Relaxed structures from a DFT study of Cu substituting for Al at the coincidence interface of NiAl(110) with O-terminated α-quartz SiO2(0001)

They can include metastable forms and reference structures, such as a clean host or a free molecule. Learned potentials proposed many of the starting structures, and made any amorphous part.

A periodic cell (Al91CuNi92O96Si40), relaxed in r2SCAN with the first 54 atoms held:
320
Lattice="8.5906 0 0 0 20.2483 0 -0.2055 -1.1179 22.9978" pbc="T T T"
Al 0.323 1.729 0.011
Al 5.979 9.548 0.025
Al 0.394 13.598 -0.001
Ni 4.376 11.595 0.145
Ni 4.623 15.631 0.084
Ni 7.573 15.771 0.084
Al 6.074 5.73 0.183
Ni 1.766 19.882 0.2
Ni 4.412 19.917 0.238
Ni 7.407 20.069 0.189
Ni 7.306 3.6 0.286
Ni 2.131 4.267 0.263
Ni 1.568 7.398 0.301
Ni 7.726 11.599 0.334
Ni 4.506 3.777 0.377
Ni 7.671 7.635 0.387
Ni 3.167 9.546 0.438
Ni 1.755 11.624 0.533
O 2.204 10.683 20.132
Si 1.721 12.199 20.113
Si 6.151 -0.818 20.418
Si 1.805 7.101 20.401
Si 5.924 9.851 20.381
Si 6.051 14.707 20.443
Si 1.688 17.089 20.406
Si 5.831 4.633 20.533
Si 1.35 2.234 20.606
O 5.475 0.411 21.19
O 1.165 8.38 21.202
O 6.087 8.532 21.294
O 2.344 15.921 21.348
O 1.01 3.581 21.419
O 5.422 11.062 21.354
O 6.557 13.489 21.383
O 5.229 15.69 21.448
O 6.41 18.176 21.432
O 2.326 6.003 21.451
Al 2.36 9.73 21.535
O 0.728 17.831 21.503
O 6.87 3.853 21.569
O 1.46 12.817 21.64
O 1.416 0.973 21.668
O 4.889 5.296 21.715
Al -0.101 4.444 22.546
Al 3.287 5 22.596
Al 5.874 12.322 22.563
Al 5.809 16.915 22.613
Al 5.644 0.659 22.918
Al 0.334 8.46 22.94
Al 3.006 16.685 22.894
Al 0.069 16.781 22.876
Al 2.833 0.674 22.972
Al 2.891 12.56 22.989
Ni 1.487 14.754 22.977
Ni 4.7 13.732 1.822
Ni 4.661 17.79 1.837
Ni 7.374 17.814 1.772
Ni 7.427 13.739 1.922
Al 3.175 15.747 1.944
Ni 1.739 17.77 1.906
Ni 7.423 1.651 2.003
Al 0.365 3.658 2.033
Al 0.328 15.738 1.97
Al 6.058 15.761 1.98
Al 0.271 19.821 2.046
Ni 1.721 1.559 2.055
Ni 4.567 1.61 2.065
Ni 4.499 5.674 2.072
Ni 7.554 5.654 2.07
Al 3.199 7.736 2.058
Al 6.01 7.651 2.089
Ni 7.481 9.665 2.058
Al 6.047 11.712 2.068
Ni 1.757 13.708 2.097
Al 3.125 19.814 2.123
Al 6.001 19.863 2.061
Al 3.117 3.596 2.25
Al 6 3.665 2.203
Ni 1.769 5.702 2.188
Ni 4.722 9.712 2.189
Al 0.372 7.7 2.268
Ni 1.691 9.724 2.311
Al 0.284 11.721 2.318
Al 3.269 11.691 2.25
Al 0.274 17.774 3.924
Al 3.185 17.78 3.946
Al 6.031 13.755 4.048
Ni 1.753 15.753 3.958
Ni 4.62 15.781 3.986
Ni 7.457 15.758 4.005
Al 6.037 17.794 3.967
Al 0.276 1.597 4.076
Al 3.145 1.585 4.12
Al 6.041 1.6 4.094
Ni 7.497 3.628 4.105
Al 0.322 5.647 4.149
Al 6.034 5.639 4.115
Ni 7.445 7.649 4.113
Ni 4.607 7.652 4.087
Al 0.298 13.756 4.112
Al 3.221 13.751 4.08
Ni 1.692 19.817 4.082
Ni 4.596 19.813 4.071
Ni 7.459 19.809 4.057
Ni 1.691 3.614 4.184
Ni 4.586 3.616 4.173
Al 3.164 5.643 4.173
Ni 1.802 7.684 4.17
Al 0.289 9.703 4.217
Al 3.214 9.699 4.2
Al 6.068 9.689 4.162
Ni 1.775 11.721 4.239
Ni 4.666 11.717 4.216
Ni 7.422 11.749 4.217
Ni 1.728 17.814 5.898
Al 0.36 15.761 6.047
Al 3.141 15.768 6.037
Ni 4.564 17.816 6.005
Ni 7.495 17.769 5.987
Ni 1.65 1.59 6.107
Ni 4.65 1.616 6.085
Ni 7.497 5.652 6.148
Al 6.032 7.652 6.135
Ni 1.77 13.727 6.149
Al 6.032 15.774 6.052
Al 0.29 19.818 6.111
Al 6.04 19.813 6.077
Al 3.135 19.867 6.103
Ni 7.476 1.594 6.163
Al 0.306 3.636 6.212
Al 3.122 3.58 6.197
Al 6.071 3.62 6.17
Ni 4.597 5.604 6.165
Ni 1.726 5.662 6.192
Al 0.317 7.682 6.162
Al 3.199 7.671 6.161
Ni 1.747 9.722 6.22
Ni 4.638 9.69 6.219
Ni 7.464 9.697 6.179
Al 0.297 11.732 6.243
Al 3.21 11.725 6.218
Al 6.053 11.748 6.243
Ni 4.615 13.758 6.155
Ni 7.464 13.762 6.175
Cu 3.153 1.598 8
Ni 4.487 15.806 8.035
Ni 7.593 15.783 8.029
Al 0.356 17.803 7.966
Al 3.083 17.809 7.963
Al 6.032 17.785 7.967
Al 6.005 1.546 8.121
Ni 4.553 3.633 8.143
Al 6.086 5.63 8.111
Ni 1.787 7.697 8.139
Ni 7.445 7.682 8.127
Ni 4.552 19.788 8.052
Ni 7.471 19.826 8.138
Al 0.32 1.596 8.188
Al 0.29 5.685 8.235
Al 3.157 5.654 8.163
Ni 4.612 7.664 8.16
Al 0.288 9.707 8.202
Al 3.195 9.69 8.194
Al 6.074 9.708 8.171
Al 0.366 13.743 8.159
Al 3.217 13.738 8.199
Al 5.966 13.846 8.241
Ni 1.733 19.843 8.233
Ni 1.73 3.645 8.328
Ni 7.543 3.615 8.256
Ni 1.8 11.736 8.263
Ni 4.634 11.715 8.266
Ni 1.78 15.723 8.29
Ni 7.399 11.787 8.35
Ni 6.08 15.856 9.848
Ni 4.551 17.768 9.768
Ni 7.465 17.861 9.802
Ni 1.844 1.611 9.998
Ni 4.524 1.612 9.95
Ni 1.762 5.672 10.046
Ni 4.68 5.715 9.97
Ni 4.681 9.658 10.025
Ni 7.497 13.826 9.95
Ni 1.682 17.823 9.961
Ni 7.383 1.649 10.069
Al 5.969 3.604 10.07
Ni 7.399 5.6 10.149
Ni 0.317 7.646 10.061
Ni 7.447 9.621 10.096
Ni 1.722 9.717 10.053
Ni 1.799 13.665 10.112
Ni 5.912 -0.492 10.153
Al 6.094 7.675 10.227
Al 0.148 -0.352 10.341
Al 3.256 11.627 10.349
Al 0.307 11.765 10.324
Al 0.238 15.888 10.313
Al 3.296 -0.484 10.424
Al 3.147 7.684 10.419
Al 3.289 15.832 10.362
Al 3.25 3.696 10.49
Al 0.401 3.572 10.613
Al 6.043 11.752 10.565
O 4.569 12.36 11.624
O 7.636 11.303 11.694
O 3.15 14.549 11.652
Al 5.991 17.52 11.667
Al 5.554 0.994 12.008
O 0.179 15.349 12.013
Al 0.943 8.028 12.209
Al 1.351 18.379 12.184
O 0.298 -0.415 12.306
O 0.65 4.183 12.31
O 3.633 4.154 12.267
Al 5.269 5.396 12.289
O 7.076 5.588 12.301
O 2.77 7.958 12.294
O 2.895 19.215 12.553
O 7.11 1.478 12.652
Si 3.943 13.522 12.65
O 4.584 17.176 12.67
O 7.212 17.378 12.9
O 4.455 1.729 13.134
O 0.47 9.428 13.093
Si 8.355 5.183 13.181
O 4.992 6.85 13.166
Si 8.153 10.731 13.176
Si 8.198 16.185 13.235
Si 8.266 0.665 13.383
Si 4.009 18.433 13.442
Si 4.01 3.183 13.518
Si 3.829 7.834 13.544
O 5.127 14.288 13.473
O 0.633 6.605 13.692
O 2.959 12.724 13.701
O 0.976 17.238 13.679
O 0.408 11.964 13.818
O 5.224 19.491 13.755
O 0.793 1.688 13.937
O 5.296 4.186 13.949
O 4.422 9.274 13.99
O 6.813 10.406 13.995
O 7.561 15.181 14.344
O 7.644 -0.165 14.648
O 7.8 4.591 14.602
O 2.929 3.085 14.708
Si 1.764 12.182 14.684
O 2.988 7.191 14.77
Si 6.083 14.601 14.762
O 3.285 17.914 14.803
Si 5.712 9.661 14.889
Si 6.15 -0.587 15.098
Si 1.804 17.383 15.134
Si 1.73 2.095 15.181
Si 6.322 4.404 15.228
Si 1.458 6.942 15.16
O 2.038 10.772 15.457
O 6.237 13.2 15.545
O 6.297 8.319 15.593
O 1.703 15.908 15.695
O 2.223 0.696 15.821
O 0.942 8.313 15.842
O 1.514 13.297 15.827
O 5.443 15.704 15.767
O 6.145 18.271 15.884
O 5.463 0.57 15.98
O 5.849 5.713 16.028
O 5.287 10.725 16.014
O 6.227 3.094 16.134
O 1.405 5.655 16.113
O 1.14 18.486 16.089
O 0.979 2.977 16.315
Si 1.546 9.67 16.554
Si 6.061 7.172 16.704
Si 5.727 12.136 16.653
Si 1.57 14.646 16.692
Si 5.757 16.961 16.744
Si 1.708 -0.435 16.854
Si 5.675 1.822 16.964
Si 1.238 4.369 17.094
O 2.83 9.264 17.439
O 4.395 12.652 17.393
O 0.362 10.264 17.485
O 0.204 14.766 17.547
O 4.254 2.205 17.634
O 7.391 7.071 17.628
O 4.762 7.501 17.595
O 2.881 14.736 17.627
O 4.409 17.208 17.613
O 2.982 -0.818 17.75
O 0.466 0.126 17.695
O 6.93 11.943 17.694
O 7.057 16.711 17.675
O -0.116 4.64 17.947
O 2.577 4.225 18.026
O 6.756 1.433 18.076
Si 3.863 8.546 18.444
Si 3.843 13.735 18.444
Si 8.053 11.139 18.513
Si 8.147 15.885 18.528
Si 3.873 18.387 18.597
Si 3.601 3.174 18.746
Si 7.952 5.988 18.686
Si 8.041 0.761 18.763
O 0.808 16.746 19.088
O 4.816 9.604 19.201
O 0.371 12.281 19.235
O 5.11 14.418 19.159
O 5.209 19.067 19.156
O 0.651 6.565 19.433
O 0.181 1.961 19.546
O 4.847 3.885 19.508
O 3.049 7.689 19.555
O 7.33 10.212 19.625
O 2.927 13.101 19.586
O 6.741 5.65 19.697
O 7.592 -0.399 19.784
O 2.768 2.322 19.834
O 7.421 15.313 19.839
O 2.962 17.908 19.836

A periodic cell (Al91CuNi92O96Si40), relaxed in r2SCAN with the first 54 atoms held:
320
Lattice="8.5906 0 0 0 20.2483 0 -0.2055 -1.1179 22.9978" pbc="T T T"
Al 0.323 1.729 0.011
Al 5.979 9.548 0.025
Al 0.394 13.598 -0.001
Ni 4.376 11.595 0.145
Ni 4.623 15.631 0.084
Ni 7.573 15.771 0.084
Al 6.074 5.73 0.183
Ni 1.766 19.882 0.2
Ni 4.412 19.917 0.238
Ni 7.407 20.069 0.189
Ni 7.306 3.6 0.286
Ni 2.131 4.267 0.263
Ni 1.568 7.398 0.301
Ni 7.726 11.599 0.334
Ni 4.506 3.777 0.377
Ni 7.671 7.635 0.387
Ni 3.167 9.546 0.438
Ni 1.755 11.624 0.533
O 2.204 10.683 20.132
Si 1.721 12.199 20.113
Si 6.151 -0.818 20.418
Si 1.805 7.101 20.401
Si 5.924 9.851 20.381
Si 6.051 14.707 20.443
Si 1.688 17.089 20.406
Si 5.831 4.633 20.533
Si 1.35 2.234 20.606
O 5.475 0.411 21.19
O 1.165 8.38 21.202
O 6.087 8.532 21.294
O 2.344 15.921 21.348
O 1.01 3.581 21.419
O 5.422 11.062 21.354
O 6.557 13.489 21.383
O 5.229 15.69 21.448
O 6.41 18.176 21.432
O 2.326 6.003 21.451
Al 2.36 9.73 21.535
O 0.728 17.831 21.503
O 6.87 3.853 21.569
O 1.46 12.817 21.64
O 1.416 0.973 21.668
O 4.889 5.296 21.715
Al -0.101 4.444 22.546
Al 3.287 5 22.596
Al 5.874 12.322 22.563
Al 5.809 16.915 22.613
Al 5.644 0.659 22.918
Al 0.334 8.46 22.94
Al 3.006 16.685 22.894
Al 0.069 16.781 22.876
Al 2.833 0.674 22.972
Al 2.891 12.56 22.989
Ni 1.487 14.754 22.977
Ni 4.699 13.728 1.823
Ni 4.662 17.787 1.835
Ni 7.375 17.811 1.771
Ni 7.426 13.734 1.916
Al 3.175 15.741 1.941
Ni 1.738 17.766 1.904
Ni 7.423 1.646 2.009
Al 0.363 3.651 2.041
Al 0.329 15.732 1.968
Al 6.059 15.756 1.975
Al 0.27 19.819 2.047
Ni 1.722 1.556 2.067
Ni 4.567 1.605 2.079
Ni 7.552 5.646 2.075
Ni 4.5 5.67 2.073
Al 6.013 7.644 2.091
Al 3.2 7.73 2.06
Ni 7.482 9.66 2.061
Al 6.047 11.705 2.067
Ni 1.758 13.701 2.096
Al 3.125 19.811 2.124
Al 6.002 19.86 2.062
Al 6.001 3.655 2.208
Ni 1.768 5.697 2.192
Ni 4.725 9.701 2.192
Al 3.27 11.68 2.248
Al 3.117 3.591 2.257
Al 0.369 7.69 2.271
Ni 1.69 9.713 2.315
Al 0.284 11.711 2.318
Al 0.271 17.762 3.918
Al 3.188 17.765 3.939
Al 6.034 13.739 4.043
Ni 1.753 15.741 3.954
Ni 7.458 15.742 3.999
Ni 4.623 15.763 3.979
Al 6.039 17.781 3.961
Al 0.283 1.586 4.098
Al 3.142 1.576 4.146
Al 6.034 1.587 4.116
Ni 7.493 3.608 4.12
Al 6.035 5.627 4.122
Ni 4.614 7.645 4.088
Ni 7.445 7.638 4.122
Al 0.299 13.74 4.108
Al 3.222 13.737 4.074
Ni 1.689 19.802 4.077
Ni 4.6 19.798 4.065
Ni 7.458 19.803 4.064
Ni 1.685 3.608 4.195
Ni 4.593 3.604 4.182
Al 0.314 5.634 4.159
Al 3.169 5.634 4.179
Ni 1.795 7.673 4.179
Al 0.285 9.689 4.223
Al 3.22 9.683 4.202
Al 6.07 9.676 4.166
Ni 1.78 11.705 4.235
Ni 4.668 11.703 4.214
Ni 7.421 11.733 4.218
Ni 1.724 17.785 5.885
Al 0.359 15.733 6.038
Al 3.143 15.745 6.03
Al 6.036 15.745 6.043
Ni 7.492 17.745 5.978
Ni 4.575 17.785 5.996
Ni 1.777 13.702 6.143
Ni 4.615 13.733 6.149
Al 0.293 19.797 6.111
Al 3.139 19.814 6.082
Al 6.035 19.796 6.08
Ni 1.68 1.576 6.194
Ni 4.61 1.599 6.158
Ni 7.477 1.566 6.178
Al 0.296 3.614 6.233
Al 3.126 3.598 6.19
Al 6.071 3.592 6.195
Ni 4.623 5.591 6.177
Ni 7.479 5.638 6.167
Ni 1.716 5.651 6.192
Al 3.209 7.647 6.161
Al 6.035 7.636 6.154
Al 0.307 7.665 6.184
Ni 1.753 9.696 6.212
Ni 4.648 9.669 6.226
Ni 7.458 9.678 6.196
Al 0.303 11.708 6.234
Al 3.213 11.701 6.215
Al 6.053 11.723 6.243
Ni 7.465 13.733 6.168
Ni 7.594 15.741 8.021
Ni 4.491 15.772 8.025
Al 6.035 17.74 7.959
Al 0.359 17.752 7.952
Al 3.089 17.779 7.953
Al 3.151 1.56 8.124
Ni 1.817 7.665 8.136
Al 0.371 13.711 8.146
Ni 4.554 19.766 8.054
Ni 7.468 19.764 8.13
Al 6.055 1.509 8.171
Al 0.268 1.557 8.238
Ni 4.561 3.573 8.169
Al 3.161 5.604 8.156
Al 6.072 5.621 8.163
Al 0.289 5.672 8.232
Ni 4.585 7.629 8.164
Ni 7.443 7.668 8.176
Al 0.307 9.68 8.193
Al 3.198 9.672 8.184
Al 6.074 9.669 8.205
Al 3.223 13.705 8.198
Al 5.969 13.814 8.232
Ni 1.721 19.809 8.211
Ni 1.713 3.597 8.343
Ni 7.529 3.596 8.302
Ni 1.802 11.706 8.258
Ni 4.644 11.688 8.266
Ni 7.411 11.757 8.329
Ni 1.786 15.685 8.278
Ni 6.081 15.808 9.845
Ni 4.557 17.727 9.761
Ni 7.475 17.793 9.787
Ni 7.505 13.781 9.939
Ni 1.692 17.777 9.946
Ni 1.794 1.52 10.045
Ni 4.582 1.526 9.999
Ni 1.775 5.634 10.04
Ni 4.62 5.599 10.021
Ni 4.65 9.656 10.027
Al 5.959 3.582 10.142
Ni 7.428 5.598 10.144
Ni 0.375 7.623 10.058
Ni 7.501 9.567 10.078
Ni 1.74 9.68 10.052
Ni 1.789 13.63 10.101
Ni 7.389 1.621 10.183
Cu 5.999 7.633 10.177
Ni 5.932 19.69 10.168
Al 0.132 -0.437 10.334
Al 3.256 11.611 10.349
Al 0.307 11.719 10.318
Al 0.249 15.834 10.313
Al 3.296 15.789 10.345
Al 3.198 7.636 10.439
Al 3.31 19.712 10.448
Al 3.217 3.579 10.476
Al 6.047 11.748 10.548
Al 0.352 3.574 10.598
O 4.577 12.338 11.623
O 7.614 11.24 11.679
O 3.164 14.529 11.652
Al 6.015 17.483 11.659
O 0.209 15.325 12.023
Al 5.567 0.88 12.095
O 3.283 3.866 12.223
Al 5.466 5.626 12.219
Al 0.984 8.032 12.211
Al 1.391 18.331 12.167
O 0.351 -0.462 12.306
O 0.563 4.138 12.304
O 7.225 5.836 12.256
O 2.807 7.969 12.309
O 7.195 1.423 12.525
O 2.94 19.189 12.514
Si 3.957 13.504 12.65
O 4.629 17.15 12.7
O 7.249 17.367 12.886
O 0.454 9.402 13.105
O 4.609 1.747 13.238
Si 8.394 5.228 13.17
O 5.085 6.983 13.187
Si 8.147 10.712 13.173
Si 8.224 16.171 13.235
Si 8.328 0.652 13.348
Si 4.044 18.422 13.43
Si 3.979 3.171 13.46
O 5.144 14.268 13.471
Si 3.86 7.886 13.567
O 0.724 6.592 13.695
O 2.968 12.714 13.701
O 1.01 17.223 13.673
O 5.259 19.509 13.711
O 5.229 4.308 13.777
O 0.415 11.953 13.787
O 0.851 1.677 13.905
O 4.394 9.344 14.027
O 6.815 10.415 14.013
O 7.575 15.178 14.347
O 7.728 4.653 14.546
O 7.651 -0.12 14.623
Si 1.759 12.184 14.672
O 2.999 3.062 14.751
O 3.049 7.194 14.788
Si 6.095 14.596 14.76
O 3.303 17.948 14.796
Si 5.71 9.681 14.91
Si 6.173 -0.581 15.08
Si 6.228 4.445 15.115
Si 1.829 17.392 15.131
Si 1.766 2.097 15.17
Si 1.516 6.939 15.171
O 2.026 10.782 15.462
O 6.28 8.325 15.598
O 6.253 13.202 15.554
O 1.737 15.92 15.697
O 2.231 0.696 15.823
O 0.976 8.306 15.843
O 1.502 13.312 15.804
O 5.449 15.701 15.76
O 6.169 18.255 15.827
O 5.467 0.533 15.994
O 6.108 3.095 15.966
O 5.772 5.718 15.984
O 1.43 5.649 16.115
O 5.306 10.733 16.05
O 1.147 18.491 16.077
O 0.973 2.984 16.275
Si 1.549 9.674 16.558
Si 6.035 7.159 16.687
Si 5.737 12.152 16.67
Si 1.569 14.653 16.683
Si 5.765 16.969 16.723
Si 1.705 -0.43 16.852
Si 5.666 1.846 16.902
Si 1.247 4.357 17.084
O 2.834 9.281 17.447
O 4.397 12.666 17.394
O 0.353 10.258 17.483
O 0.197 14.784 17.528
O 4.268 2.198 17.633
O 7.375 7.025 17.593
O 4.755 7.497 17.601
O 2.869 14.733 17.633
O 4.412 17.233 17.579
O 0.456 0.133 17.677
O 6.934 11.965 17.716
O 7.054 16.729 17.671
O 2.968 -0.813 17.762
O -0.102 4.627 17.945
O 6.803 1.531 17.989
O 2.58 4.203 18.019
Si 3.863 8.55 18.447
Si 3.839 13.74 18.449
Si 8.054 11.139 18.517
Si 8.143 15.894 18.52
Si 3.871 18.389 18.59
Si 8.03 0.798 18.728
Si 3.608 3.162 18.745
Si 7.955 5.976 18.675
O 0.803 16.75 19.089
O 4.819 9.606 19.201
O 0.377 12.282 19.231
O 5.103 14.428 19.161
O 5.203 19.062 19.161
O 0.648 6.574 19.423
O 0.186 1.969 19.539
O 4.846 3.883 19.51
O 3.048 7.694 19.558
O 7.332 10.212 19.628
O 2.93 13.1 19.592
O 7.561 -0.362 19.743
O 6.748 5.643 19.693
O 2.771 2.316 19.836
O 7.417 15.311 19.828
O 2.967 17.892 19.827

A periodic cell (Al91CuNi92O96Si40), relaxed in r2SCAN with the first 54 atoms held:
320
Lattice="8.5906 0 0 0 20.2483 0 -0.2055 -1.1179 22.9978" pbc="T T T"
Al 0.323 1.729 0.011
Al 5.979 9.548 0.025
Al 0.394 13.598 -0.001
Ni 4.376 11.595 0.145
Ni 4.623 15.631 0.084
Ni 7.573 15.771 0.084
Al 6.074 5.73 0.183
Ni 1.766 19.882 0.2
Ni 4.412 19.917 0.238
Ni 7.407 20.069 0.189
Ni 7.306 3.6 0.286
Ni 2.131 4.267 0.263
Ni 1.568 7.398 0.301
Ni 7.726 11.599 0.334
Ni 4.506 3.777 0.377
Ni 7.671 7.635 0.387
Ni 3.167 9.546 0.438
Ni 1.755 11.624 0.533
O 2.204 10.683 20.132
Si 1.721 12.199 20.113
Si 6.151 -0.818 20.418
Si 1.805 7.101 20.401
Si 5.924 9.851 20.381
Si 6.051 14.707 20.443
Si 1.688 17.089 20.406
Si 5.831 4.633 20.533
Si 1.35 2.234 20.606
O 5.475 0.411 21.19
O 1.165 8.38 21.202
O 6.087 8.532 21.294
O 2.344 15.921 21.348
O 1.01 3.581 21.419
O 5.422 11.062 21.354
O 6.557 13.489 21.383
O 5.229 15.69 21.448
O 6.41 18.176 21.432
O 2.326 6.003 21.451
Al 2.36 9.73 21.535
O 0.728 17.831 21.503
O 6.87 3.853 21.569
O 1.46 12.817 21.64
O 1.416 0.973 21.668
O 4.889 5.296 21.715
Al -0.101 4.444 22.546
Al 3.287 5 22.596
Al 5.874 12.322 22.563
Al 5.809 16.915 22.613
Al 5.644 0.659 22.918
Al 0.334 8.46 22.94
Al 3.006 16.685 22.894
Al 0.069 16.781 22.876
Al 2.833 0.674 22.972
Al 2.891 12.56 22.989
Ni 1.487 14.754 22.977
Ni 4.699 13.733 1.826
Ni 4.663 17.789 1.83
Ni 7.371 17.811 1.762
Ni 7.426 13.738 1.924
Al 3.178 15.742 1.942
Ni 1.739 17.767 1.895
Ni 7.423 1.646 2.012
Al 0.362 3.654 2.037
Al 0.327 15.732 1.968
Al 6.057 15.759 1.981
Al 0.268 19.822 2.046
Ni 1.72 1.559 2.066
Ni 4.569 1.605 2.083
Ni 4.497 5.673 2.067
Ni 7.555 5.652 2.067
Al 6.009 7.648 2.086
Al 3.2 7.734 2.056
Ni 7.481 9.662 2.058
Al 6.047 11.71 2.069
Ni 1.758 13.704 2.098
Al 3.126 19.816 2.124
Al 6.003 19.861 2.065
Al 6.002 3.657 2.205
Ni 1.768 5.701 2.185
Ni 4.723 9.707 2.191
Al 3.117 3.591 2.253
Al 0.372 7.698 2.267
Ni 1.691 9.72 2.313
Al 0.284 11.716 2.319
Al 3.269 11.687 2.251
Al 0.28 17.766 3.894
Al 3.176 17.768 3.921
Ni 1.752 15.738 3.951
Ni 4.624 15.771 3.995
Ni 7.455 15.75 4.01
Al 6.038 17.787 3.961
Al 0.28 1.591 4.098
Al 3.141 1.579 4.142
Al 6.037 1.586 4.119
Ni 7.492 3.614 4.119
Al 0.317 5.641 4.145
Al 6.034 5.633 4.111
Ni 4.61 7.65 4.083
Ni 7.443 7.645 4.108
Al 0.297 13.747 4.114
Al 3.221 13.743 4.08
Al 6.033 13.753 4.054
Ni 1.685 19.814 4.076
Ni 4.601 19.802 4.076
Ni 7.458 19.81 4.075
Ni 1.683 3.61 4.183
Ni 4.594 3.604 4.174
Al 3.166 5.639 4.168
Ni 1.8 7.68 4.169
Al 0.287 9.699 4.218
Al 3.216 9.694 4.2
Al 6.068 9.687 4.163
Ni 1.776 11.714 4.242
Ni 4.667 11.714 4.219
Ni 7.422 11.745 4.221
Ni 1.72 17.793 5.879
Ni 4.494 17.794 5.94
Ni 7.57 17.755 5.91
Al 0.363 15.738 6.046
Al 3.134 15.75 6.036
Ni 4.617 1.598 6.146
Ni 7.49 5.644 6.142
Al 6.033 7.649 6.134
Al 6.036 15.807 6.085
Al 0.297 19.816 6.121
Al 3.13 19.831 6.087
Al 6.036 19.756 6.113
Ni 1.679 1.588 6.191
Ni 7.47 1.571 6.184
Al 0.298 3.621 6.219
Al 3.126 3.607 6.172
Al 6.069 3.6 6.184
Ni 4.612 5.603 6.158
Ni 1.714 5.663 6.181
Al 0.311 7.679 6.16
Al 3.2 7.663 6.156
Ni 1.748 9.714 6.218
Ni 4.637 9.685 6.221
Ni 7.464 9.694 6.182
Al 0.296 11.726 6.246
Al 3.212 11.719 6.22
Al 6.053 11.742 6.247
Ni 1.77 13.711 6.153
Ni 4.623 13.757 6.151
Ni 7.456 13.758 6.175
Cu 6.044 17.756 7.799
Al 0.334 17.782 7.949
Al 3.09 17.801 7.947
Ni 4.473 15.791 8.043
Ni 7.608 15.756 8.041
Al 3.154 1.572 8.111
Ni 4.542 3.6 8.146
Al 3.159 5.639 8.146
Al 6.086 5.625 8.112
Ni 1.79 7.688 8.13
Ni 7.443 7.678 8.13
Ni 4.541 19.791 8.069
Ni 7.474 19.805 8.144
Al 6.038 1.525 8.167
Al 0.281 1.572 8.248
Al 0.284 5.688 8.231
Ni 4.608 7.657 8.157
Al 0.291 9.7 8.202
Al 3.192 9.684 8.194
Al 6.073 9.702 8.175
Al 0.368 13.738 8.165
Al 3.22 13.737 8.201
Al 5.964 13.838 8.239
Ni 1.723 19.834 8.241
Ni 1.723 3.622 8.305
Ni 7.549 3.609 8.278
Ni 1.803 11.736 8.266
Ni 4.632 11.708 8.269
Ni 1.781 15.722 8.294
Ni 7.398 11.781 8.355
Ni 4.626 17.77 9.693
Ni 7.394 17.837 9.735
Ni 6.074 15.838 9.826
Ni 1.684 17.819 9.947
Ni 4.551 1.594 10.008
Ni 1.777 5.651 10.029
Ni 4.667 5.703 9.966
Ni 4.677 9.652 10.027
Ni 7.492 13.819 9.953
Ni 1.839 1.582 10.066
Al 5.967 3.607 10.08
Ni 7.395 5.605 10.147
Ni 0.329 7.636 10.059
Ni 7.453 9.608 10.098
Ni 1.721 9.716 10.054
Ni 1.806 13.665 10.121
Ni 5.921 -0.495 10.178
Ni 7.379 1.652 10.153
Al 6.084 7.669 10.224
Al 0.104 -0.41 10.341
Al 0.309 11.762 10.326
Al 0.226 15.907 10.306
Al 3.136 7.678 10.417
Al 3.256 11.625 10.352
Al 3.313 15.864 10.367
Al 3.325 19.723 10.444
Al 3.247 3.675 10.502
Al 0.395 3.589 10.611
Al 6.043 11.742 10.568
O 4.568 12.361 11.623
O 3.158 14.561 11.642
Al 5.999 17.515 11.645
O 7.635 11.305 11.697
O 0.179 15.352 12.001
Al 5.539 0.905 12.091
Al 0.94 8.038 12.208
Al 1.372 18.364 12.172
O 0.317 -0.431 12.306
O 3.635 4.147 12.273
O 0.647 4.186 12.313
Al 5.269 5.396 12.288
O 7.077 5.594 12.3
O 2.767 7.959 12.293
O 2.923 19.209 12.527
O 7.12 1.449 12.636
Si 3.944 13.529 12.643
O 4.609 17.17 12.679
O 7.224 17.384 12.882
O 0.47 9.434 13.098
O 4.465 1.729 13.177
Si 8.355 5.189 13.182
O 4.992 6.853 13.158
Si 8.152 10.735 13.179
Si 8.201 16.189 13.225
Si 8.285 0.654 13.378
Si 4.029 18.431 13.433
Si 4.014 3.187 13.53
Si 3.828 7.835 13.542
O 5.128 14.29 13.47
O 0.632 6.61 13.692
O 2.955 12.735 13.693
O 0.988 17.236 13.673
O 5.241 19.513 13.731
O 0.405 11.97 13.821
O 0.805 1.685 13.929
O 5.298 4.195 13.954
O 4.42 9.275 13.991
O 6.811 10.408 13.996
O 7.563 15.188 14.337
O 7.655 -0.164 14.649
O 7.801 4.596 14.603
O 2.926 3.098 14.715
Si 1.764 12.19 14.682
O 2.991 7.188 14.768
Si 6.087 14.601 14.757
O 3.292 17.936 14.793
Si 5.711 9.662 14.889
Si 6.161 -0.584 15.095
Si 1.815 17.39 15.128
Si 1.73 2.101 15.181
Si 6.325 4.408 15.232
Si 1.46 6.945 15.159
O 2.04 10.78 15.457
O 6.243 13.199 15.539
O 6.296 8.321 15.594
O 1.723 15.917 15.693
O 2.224 0.704 15.823
O 0.947 8.319 15.84
O 1.517 13.307 15.824
O 5.445 15.699 15.767
O 6.137 18.264 15.857
O 5.47 0.566 15.981
O 5.852 5.713 16.036
O 5.286 10.727 16.015
O 6.229 3.092 16.128
O 1.404 5.658 16.114
O 1.147 18.491 16.082
O 0.969 2.98 16.31
Si 1.548 9.676 16.552
Si 5.729 12.14 16.65
Si 6.061 7.176 16.707
Si 1.574 14.655 16.69
Si 5.756 16.962 16.737
Si 1.709 -0.43 16.853
Si 5.677 1.823 16.963
Si 1.235 4.37 17.092
O 2.832 9.27 17.439
O 4.397 12.66 17.387
O 0.363 10.268 17.483
O 0.202 14.781 17.535
O 4.255 2.205 17.631
O 7.391 7.077 17.631
O 4.761 7.504 17.595
O 2.878 14.74 17.633
O 4.407 17.216 17.602
O 0.463 0.125 17.691
O 6.93 11.947 17.692
O 7.056 16.725 17.672
O 2.982 -0.813 17.751
O -0.119 4.643 17.945
O 2.574 4.221 18.022
O 6.756 1.435 18.076
Si 3.862 8.55 18.444
Si 3.843 13.736 18.444
Si 8.052 11.141 18.512
Si 8.144 15.893 18.523
Si 3.873 18.389 18.595
Si 3.601 3.174 18.745
Si 7.951 5.99 18.686
Si 8.041 0.761 18.763
O 0.806 16.75 19.088
O 4.816 9.605 19.202
O 0.371 12.282 19.234
O 5.108 14.419 19.159
O 5.209 19.067 19.155
O 0.651 6.563 19.434
O 0.183 1.96 19.544
O 4.846 3.886 19.506
O 3.047 7.69 19.553
O 7.329 10.214 19.623
O 2.928 13.098 19.584
O 6.74 5.651 19.696
O 7.592 -0.399 19.783
O 2.768 2.322 19.832
O 7.418 15.314 19.832
O 2.962 17.906 19.832
